Relaxed crystal structures

Cu2Ti2GeO8 (C2/m), relaxed in r2SCAN+U:
{"group": "C2/m", "cell": {"a": 9.702, "b": 5.777, "c": 5.074, "beta": 99.43}, "sites": [["Cu", "4i", 0.2809, 0, 0.9463], ["Ge", "2a", 0, 0, 0], ["Ti", "4h", 0, 0.2623, 0.5], ["O", "4i", 0.0964, 0, 0.3427], ["O", "4i", 0.3908, 0, 0.6049], ["O", "8j", 0.1189, 0.2256, 0.8689]]}

Cu2MgTiO4 (P2/m), relaxed in r2SCAN+U:
{"group": "P2/m", "cell": {"a": 5.246, "b": 3.034, "c": 5.975, "beta": 107.16}, "sites": [["Ti", "1a", 0, 0, 0], ["Mg", "1e", 0.5, 0.5, 0], ["Cu", "1g", 0.5, 0, 0.5], ["Cu", "1f", 0, 0.5, 0.5], ["O", "2m", 0.3737, 0, 0.1767], ["O", "2n", 0.9058, 0.5, 0.1777]]}

CuMgTiO4 (Imma), relaxed in r2SCAN+U:
{"group": "Imma", "cell": {"a": 5.857, "b": 5.755, "c": 9.033}, "sites": [["Cu", "4a", 0, 0, 0], ["Ti", "4d", 0.25, 0.25, 0.75], ["Mg", "4e", 0, 0.25, 0.3962], ["O", "8h", 0, 0.976, 0.2641], ["O", "8i", 0.2283, 0.25, 0.9706]]}

LiCu2GaTi2O8 (Imm2), relaxed in r2SCAN+U:
{"group": "Imm2", "cell": {"a": 5.841, "b": 5.694, "c": 8.886}, "sites": [["Cu", "4d", 0, 0.2493, 0.995], ["Ti", "4c", 0.2395, 0, 0.7538], ["Ga", "2a", 0, 0, 0.3909], ["Li", "2b", 0, 0.5, 0.601], ["O", "4d", 0, 0.262, 0.2615], ["O", "4c", 0.2647, 0, 0.5138], ["O", "4d", 0, 0.2227, 0.7312], ["O", "4c", 0.2277, 0, 0.9656]]}

Cu2MnTi2O8 (C2/m), relaxed in r2SCAN+U:
{"group": "C2/m", "cell": {"a": 9.599, "b": 5.778, "c": 5.055, "beta": 99.02}, "sites": [["Cu", "4i", 0.2809, 0, 0.9449], ["Mn", "2a", 0, 0, 0], ["Ti", "4h", 0, 0.2607, 0.5], ["O", "4i", 0.0989, 0, 0.3468], ["O", "4i", 0.3912, 0, 0.6105], ["O", "8j", 0.1196, 0.2254, 0.8667]]}

Cu2MgNb2O8 (C2/m), relaxed in r2SCAN+U:
{"group": "C2/m", "cell": {"a": 9.828, "b": 5.953, "c": 5.265, "beta": 101.8}, "sites": [["Cu", "4i", 0.274, 0, 0.9689], ["Mg", "2a", 0, 0, 0], ["Nb", "4h", 0, 0.2545, 0.5], ["O", "4i", 0.1003, 0, 0.3704], ["O", "4i", 0.3969, 0, 0.6194], ["O", "8j", 0.126, 0.2337, 0.8529]]}

Cu2Ti2SnO8 (C2/m), relaxed in r2SCAN+U:
{"group": "C2/m", "cell": {"a": 9.967, "b": 5.819, "c": 5.299, "beta": 101.89}, "sites": [["Cu", "4i", 0.2814, 0, 0.9432], ["Sn", "2a", 0, 0, 0], ["Ti", "4h", 0, 0.2641, 0.5], ["O", "4i", 0.0985, 0, 0.3713], ["O", "4i", 0.4017, 0, 0.6196], ["O", "8j", 0.1255, 0.2339, 0.8589]]}

Cu2MnTi2O8 (C2), relaxed in r2SCAN+U:
{"group": "C2", "cell": {"a": 9.773, "b": 5.748, "c": 5.04, "beta": 101.35}, "sites": [["Cu", "4c", 0.2793, 0, 0.9389], ["Ti", "2a", 0, 0.0051, 0], ["Mn", "2b", 0, 0.2502, 0.5], ["Ti", "2b", 0, 0.7225, 0.5], ["O", "4c", 0.0991, 0.005, 0.3654], ["O", "4c", 0.3974, 0.9911, 0.6178], ["O", "4c", 0.119, 0.2332, 0.8554], ["O", "4c", 0.1212, 0.7696, 0.8718]]}

Cu2MnTi2O8 (Pmn21), relaxed in r2SCAN+U:
{"group": "Pmn2_1", "cell": {"a": 5.916, "b": 5.028, "c": 9.28}, "sites": [["Mn", "2a", 0, 0.1415, 0], ["Ti", "4b", 0.2635, 0.6209, -0.0065], ["Cu", "2a", 0, 0.8952, 0.6743], ["Cu", "2a", 0, 0.8502, 0.2796], ["O", "2a", 0, 0.4674, 0.1002], ["O", "2a", 0, 0.5041, 0.6125], ["O", "4b", 0.2117, -0.0345, 0.1243], ["O", "2a", 0, 0.8247, 0.8894], ["O", "2a", 0, 0.218, 0.3923], ["O", "4b", 0.2384, 0.3013, 0.8922]]}
